Relaxed structures from a DFT study of SiCl2F adsorbed on Si-terminated TaSi2(10-12)

They can include metastable forms and reference structures, such as a clean host or a free molecule. Learned potentials proposed many of the starting structures, and made any amorphous part.

A slab (Cl2FSi61Ta27), relaxed in rev-vdW-DF2 with the first 45 atoms held:
91
Lattice="14.3049 0 0 -4.6427 10.6756 0 0 0 25" pbc="T T F"
Si 10.787 1.638 6
Si 6.519 2.264 6.038
Si -0.298 5.197 6
Si 9.74 5.822 6.038
Si 2.923 8.755 6
Si -1.344 9.381 6.038
Si 13.721 0.529 6.488
Si 2.636 4.087 6.488
Si 5.857 7.646 6.488
Ta 8.317 0.564 6.88
Si 4.068 1.101 6.86
Ta 11.538 4.123 6.88
Si 7.289 4.66 6.86
Ta 0.454 7.681 6.88
Si 10.509 8.218 6.86
Ta 0.257 3.004 7.31
Ta 3.478 6.563 7.31
Ta 6.698 10.121 7.31
Ta 1.67 0.107 7.74
Ta 4.891 3.665 7.74
Ta 8.112 7.224 7.74
Si 9.069 3.049 7.759
Si -2.015 6.607 7.759
Si 1.205 10.166 7.759
Si 12.182 1.921 8.132
Si 1.098 5.48 8.132
Si 4.319 9.038 8.132
Si 6.761 2.045 8.581
Si 2.493 2.671 8.62
Si 9.981 5.604 8.581
Si 5.714 6.229 8.62
Si -1.103 9.162 8.581
Si 8.935 9.788 8.62
Si 9.695 0.936 9.069
Si -1.389 4.494 9.069
Si 1.831 8.053 9.069
Si 0.042 1.508 9.442
Si 3.263 5.067 9.442
Si 6.483 8.625 9.442
Ta 4.291 0.971 9.461
Ta 7.512 4.53 9.461
Ta 10.733 8.088 9.461
Ta 10.536 3.411 9.891
Ta -0.548 6.97 9.891
Ta 2.672 10.528 9.891
Ta 11.947 0.517 10.306
Si 5.053 3.441 10.334
Ta 0.862 4.08 10.298
Si 8.264 7.006 10.313
Ta 4.085 7.635 10.304
Si -2.821 10.558 10.31
Si 8.176 2.317 10.745
Si 11.396 5.889 10.69
Si 0.312 9.446 10.697
Si 2.686 2.454 11.214
Si 12.779 3.083 11.167
Si 5.921 5.996 11.235
Si 1.689 6.643 11.172
Si 4.906 10.211 11.188
Si 9.146 9.579 11.257
Si 5.673 1.359 11.713
Si 8.875 4.929 11.694
Si -2.221 8.481 11.716
Ta 0.289 1.412 12.021
Ta 3.491 4.97 12.015
Ta 6.725 8.528 12.023
Si 10.426 1.902 12.213
Si -0.677 5.477 12.202
Si 2.563 9.019 12.204
Ta 3.321 0.241 12.387
Ta 9.767 7.353 12.394
Ta 6.551 3.801 12.497
Ta 11.151 4.484 12.833
Ta 0.04 8.011 12.832
Ta 7.915 0.909 12.942
Si 1.131 3.814 12.94
Si 12.235 0.265 12.951
Si 4.365 7.338 12.954
Si 4.113 2.687 13.208
Si 7.353 6.268 13.215
Si -3.72 9.787 13.251
Si 0.956 10.345 13.536
Si 12.782 2.659 13.571
Si 8.957 3.357 13.556
Si 1.664 6.186 13.578
Si -2.217 6.87 13.617
Si 4.913 9.718 13.577
Si 6.466 3.429 15.081
Cl 7.455 1.462 15.578
F 7.309 4.351 16.112
Cl 4.683 3.215 16.209

A slab (Cl2FSi61Ta27), relaxed in rev-vdW-DF2 with the first 45 atoms held:
91
Lattice="14.3049 0 0 -4.6427 10.6756 0 0 0 25" pbc="T T F"
Si 10.787 1.638 6
Si 6.519 2.264 6.038
Si -0.298 5.197 6
Si 9.74 5.822 6.038
Si 2.923 8.755 6
Si -1.344 9.381 6.038
Si 13.721 0.529 6.488
Si 2.636 4.087 6.488
Si 5.857 7.646 6.488
Ta 8.317 0.564 6.88
Si 4.068 1.101 6.86
Ta 11.538 4.123 6.88
Si 7.289 4.66 6.86
Ta 0.454 7.681 6.88
Si 10.509 8.218 6.86
Ta 0.257 3.004 7.31
Ta 3.478 6.563 7.31
Ta 6.698 10.121 7.31
Ta 1.67 0.107 7.74
Ta 4.891 3.665 7.74
Ta 8.112 7.224 7.74
Si 9.069 3.049 7.759
Si -2.015 6.607 7.759
Si 1.205 10.166 7.759
Si 12.182 1.921 8.132
Si 1.098 5.48 8.132
Si 4.319 9.038 8.132
Si 6.761 2.045 8.581
Si 2.493 2.671 8.62
Si 9.981 5.604 8.581
Si 5.714 6.229 8.62
Si -1.103 9.162 8.581
Si 8.935 9.788 8.62
Si 9.695 0.936 9.069
Si -1.389 4.494 9.069
Si 1.831 8.053 9.069
Si 0.042 1.508 9.442
Si 3.263 5.067 9.442
Si 6.483 8.625 9.442
Ta 4.291 0.971 9.461
Ta 7.512 4.53 9.461
Ta 10.733 8.088 9.461
Ta 10.536 3.411 9.891
Ta -0.548 6.97 9.891
Ta 2.672 10.528 9.891
Ta 11.952 0.518 10.302
Si 5.046 3.444 10.309
Ta 0.863 4.073 10.301
Si 8.274 7.003 10.311
Ta 4.088 7.633 10.305
Si -2.82 10.558 10.313
Si 8.18 2.34 10.696
Si 11.398 5.883 10.697
Si 0.313 9.441 10.698
Si 4.924 10.201 11.137
Si 2.702 2.459 11.246
Si 12.777 3.086 11.178
Si 1.691 6.634 11.177
Si 5.92 6.02 11.261
Si 9.147 9.579 11.261
Si 5.657 1.372 11.711
Si 8.875 4.926 11.704
Si -2.215 8.479 11.718
Ta 0.288 1.411 12.026
Ta 3.509 4.963 12.024
Ta 6.733 8.521 12.027
Si 10.407 1.926 12.211
Si -0.682 5.479 12.212
Si 2.547 9.023 12.204
Ta 3.327 0.237 12.386
Ta 6.549 3.796 12.379
Ta 9.769 7.35 12.387
Ta 11.129 4.473 12.843
Ta 0.049 8.016 12.839
Si 12.217 0.272 12.94
Ta 7.931 0.911 12.87
Si 1.134 3.815 12.944
Si 4.334 7.357 12.954
Si 4.131 2.667 13.235
Si 7.38 6.219 13.24
Si -3.713 9.781 13.247
Si 4.922 9.735 13.505
Si 12.763 2.65 13.585
Si 8.87 3.32 13.619
Si 1.672 6.188 13.585
Si -2.22 6.872 13.623
Si 0.986 10.393 13.552
Si 7.796 0.819 15.495
F 9.15 1.284 16.259
Cl 2.828 9.583 16.335
Cl 6.332 2.022 16.395

A slab (Cl2FSi61Ta27), relaxed in rev-vdW-DF2 with the first 45 atoms held:
91
Lattice="14.3049 0 0 -4.6427 10.6756 0 0 0 25" pbc="T T F"
Si 10.787 1.638 6
Si 6.519 2.264 6.038
Si -0.298 5.197 6
Si 9.74 5.822 6.038
Si 2.923 8.755 6
Si -1.344 9.381 6.038
Si 13.721 0.529 6.488
Si 2.636 4.087 6.488
Si 5.857 7.646 6.488
Ta 8.317 0.564 6.88
Si 4.068 1.101 6.86
Ta 11.538 4.123 6.88
Si 7.289 4.66 6.86
Ta 0.454 7.681 6.88
Si 10.509 8.218 6.86
Ta 0.257 3.004 7.31
Ta 3.478 6.563 7.31
Ta 6.698 10.121 7.31
Ta 1.67 0.107 7.74
Ta 4.891 3.665 7.74
Ta 8.112 7.224 7.74
Si 9.069 3.049 7.759
Si -2.015 6.607 7.759
Si 1.205 10.166 7.759
Si 12.182 1.921 8.132
Si 1.098 5.48 8.132
Si 4.319 9.038 8.132
Si 6.761 2.045 8.581
Si 2.493 2.671 8.62
Si 9.981 5.604 8.581
Si 5.714 6.229 8.62
Si -1.103 9.162 8.581
Si 8.935 9.788 8.62
Si 9.695 0.936 9.069
Si -1.389 4.494 9.069
Si 1.831 8.053 9.069
Si 0.042 1.508 9.442
Si 3.263 5.067 9.442
Si 6.483 8.625 9.442
Ta 4.291 0.971 9.461
Ta 7.512 4.53 9.461
Ta 10.733 8.088 9.461
Ta 10.536 3.411 9.891
Ta -0.548 6.97 9.891
Ta 2.672 10.528 9.891
Ta 11.953 0.509 10.306
Si 5.039 3.435 10.312
Ta 0.866 4.072 10.3
Si 8.293 7.011 10.335
Ta 4.077 7.636 10.294
Si -2.819 10.559 10.311
Si 8.178 2.329 10.701
Si 11.389 5.898 10.719
Si 0.307 9.445 10.691
Si 12.785 3.074 11.16
Si 5.899 5.998 11.181
Si 1.696 6.639 11.165
Si 4.909 10.196 11.175
Si 2.705 2.458 11.26
Si 9.148 9.556 11.266
Si 5.643 1.358 11.717
Si 8.867 4.946 11.733
Si -2.229 8.483 11.711
Ta 0.292 1.401 12.026
Ta 3.504 4.965 12.022
Ta 6.707 8.515 12.02
Si 10.417 1.893 12.196
Si -0.663 5.463 12.188
Si 2.536 9.035 12.203
Ta 3.322 0.23 12.39
Ta 6.537 3.794 12.389
Ta 9.75 7.354 12.501
Ta 7.906 0.892 12.835
Ta 0.051 8.029 12.829
Si 1.138 3.822 12.941
Ta 11.154 4.455 12.873
Si 4.352 7.363 12.932
Si 12.207 0.223 12.957
Si 4.15 2.661 13.249
Si 7.192 6.236 13.206
Si -3.706 9.811 13.251
Si 12.766 2.592 13.546
Si 8.838 3.248 13.53
Si 1.693 6.215 13.569
Si -2.142 6.866 13.578
Si 4.866 9.727 13.584
Si 0.999 10.428 13.619
Si 10.617 5.003 15.342
Cl 9.283 6.792 15.26
F 11.738 5.553 16.373
Cl 9.535 3.741 16.633

A slab (Cl2FSi61Ta27), relaxed in rev-vdW-DF2 with the first 45 atoms held:
91
Lattice="14.3049 0 0 -4.6427 10.6756 0 0 0 25" pbc="T T F"
Si 10.787 1.638 6
Si 6.519 2.264 6.038
Si -0.298 5.197 6
Si 9.74 5.822 6.038
Si 2.923 8.755 6
Si -1.344 9.381 6.038
Si 13.721 0.529 6.488
Si 2.636 4.087 6.488
Si 5.857 7.646 6.488
Ta 8.317 0.564 6.88
Si 4.068 1.101 6.86
Ta 11.538 4.123 6.88
Si 7.289 4.66 6.86
Ta 0.454 7.681 6.88
Si 10.509 8.218 6.86
Ta 0.257 3.004 7.31
Ta 3.478 6.563 7.31
Ta 6.698 10.121 7.31
Ta 1.67 0.107 7.74
Ta 4.891 3.665 7.74
Ta 8.112 7.224 7.74
Si 9.069 3.049 7.759
Si -2.015 6.607 7.759
Si 1.205 10.166 7.759
Si 12.182 1.921 8.132
Si 1.098 5.48 8.132
Si 4.319 9.038 8.132
Si 6.761 2.045 8.581
Si 2.493 2.671 8.62
Si 9.981 5.604 8.581
Si 5.714 6.229 8.62
Si -1.103 9.162 8.581
Si 8.935 9.788 8.62
Si 9.695 0.936 9.069
Si -1.389 4.494 9.069
Si 1.831 8.053 9.069
Si 0.042 1.508 9.442
Si 3.263 5.067 9.442
Si 6.483 8.625 9.442
Ta 4.291 0.971 9.461
Ta 7.512 4.53 9.461
Ta 10.733 8.088 9.461
Ta 10.536 3.411 9.891
Ta -0.548 6.97 9.891
Ta 2.672 10.528 9.891
Ta 11.948 0.514 10.301
Si 5.053 3.445 10.312
Ta 0.867 4.074 10.304
Si 8.264 7 10.314
Ta 4.088 7.635 10.301
Si -2.819 10.561 10.31
Si 8.177 2.324 10.697
Si 11.397 5.883 10.698
Si 0.317 9.458 10.696
Si 1.705 6.643 11.131
Si 12.775 3.076 11.177
Si 4.913 10.203 11.18
Si 2.699 2.462 11.261
Si 5.926 6.021 11.262
Si 9.144 9.577 11.253
Si 5.655 1.368 11.702
Si 8.869 4.92 11.718
Si -2.204 8.486 11.708
Ta 0.288 1.405 12.024
Ta 3.513 4.962 12.028
Ta 6.729 8.528 12.027
Si 10.402 1.923 12.213
Si -0.678 5.466 12.206
Si 2.543 9.043 12.216
Ta 3.329 0.238 12.38
Ta 6.55 3.792 12.387
Ta 9.77 7.353 12.387
Ta 7.909 0.918 12.844
Ta 11.134 4.462 12.84
Si 12.217 0.258 12.944
Si 4.349 7.393 12.94
Ta 0.07 8.028 12.868
Si 1.109 3.795 12.952
Si 4.16 2.661 13.24
Si 7.372 6.223 13.246
Si -3.715 9.781 13.237
Si 1.697 6.167 13.494
Si 12.755 2.633 13.585
Si 8.865 3.316 13.624
Si -2.231 6.846 13.564
Si 4.899 9.769 13.587
Si 1.007 10.441 13.619
Si 0.07 7.907 15.492
F -1.036 8.821 16.239
Cl -0.258 5.996 16.333
Cl 1.863 8.514 16.418

A slab (Cl2FSi61Ta27), relaxed in rev-vdW-DF2 with the first 45 atoms held:
91
Lattice="14.3049 0 0 -4.6427 10.6756 0 0 0 25" pbc="T T F"
Si 10.787 1.638 6
Si 6.519 2.264 6.038
Si -0.298 5.197 6
Si 9.74 5.822 6.038
Si 2.923 8.755 6
Si -1.344 9.381 6.038
Si 13.721 0.529 6.488
Si 2.636 4.087 6.488
Si 5.857 7.646 6.488
Ta 8.317 0.564 6.88
Si 4.068 1.101 6.86
Ta 11.538 4.123 6.88
Si 7.289 4.66 6.86
Ta 0.454 7.681 6.88
Si 10.509 8.218 6.86
Ta 0.257 3.004 7.31
Ta 3.478 6.563 7.31
Ta 6.698 10.121 7.31
Ta 1.67 0.107 7.74
Ta 4.891 3.665 7.74
Ta 8.112 7.224 7.74
Si 9.069 3.049 7.759
Si -2.015 6.607 7.759
Si 1.205 10.166 7.759
Si 12.182 1.921 8.132
Si 1.098 5.48 8.132
Si 4.319 9.038 8.132
Si 6.761 2.045 8.581
Si 2.493 2.671 8.62
Si 9.981 5.604 8.581
Si 5.714 6.229 8.62
Si -1.103 9.162 8.581
Si 8.935 9.788 8.62
Si 9.695 0.936 9.069
Si -1.389 4.494 9.069
Si 1.831 8.053 9.069
Si 0.042 1.508 9.442
Si 3.263 5.067 9.442
Si 6.483 8.625 9.442
Ta 4.291 0.971 9.461
Ta 7.512 4.53 9.461
Ta 10.733 8.088 9.461
Ta 10.536 3.411 9.891
Ta -0.548 6.97 9.891
Ta 2.672 10.528 9.891
Ta 11.948 0.519 10.3
Si 5.057 3.447 10.317
Ta 0.866 4.079 10.296
Si 8.269 7.005 10.31
Ta 4.085 7.632 10.298
Si -2.824 10.558 10.323
Si 8.184 2.322 10.695
Si 11.402 5.883 10.694
Si 0.318 9.438 10.696
Si 12.77 3.09 11.175
Si 1.685 6.645 11.166
Si 9.135 9.567 11.236
Si 4.914 10.204 11.174
Si 2.649 2.439 11.274
Si 5.927 6.02 11.251
Si 5.664 1.325 11.726
Si 8.879 4.926 11.708
Si -2.212 8.475 11.712
Ta 0.259 1.411 12.021
Ta 3.5 4.989 12.003
Ta 6.727 8.525 12.021
Si 10.409 1.926 12.208
Si -0.684 5.482 12.208
Si 2.555 9.032 12.195
Ta 3.328 0.213 12.437
Ta 6.57 3.791 12.371
Ta 9.771 7.347 12.387
Ta 7.918 0.915 12.846
Ta 11.134 4.482 12.843
Ta 0.051 8.027 12.841
Si 12.203 0.273 12.945
Si 1.106 3.83 12.939
Si 4.355 7.384 12.943
Si 4.208 2.77 13.19
Si 7.369 6.226 13.241
Si -3.727 9.766 13.23
Si 12.762 2.654 13.581
Si 8.874 3.318 13.611
Si 1.709 6.225 13.574
Si -2.211 6.867 13.622
Si 4.909 9.76 13.577
Si 1.053 10.385 13.622
Si 2.818 0.702 14.926
F 1.425 1.331 15.471
Cl 4.015 2.658 15.502
Cl -1.238 10.186 16.525
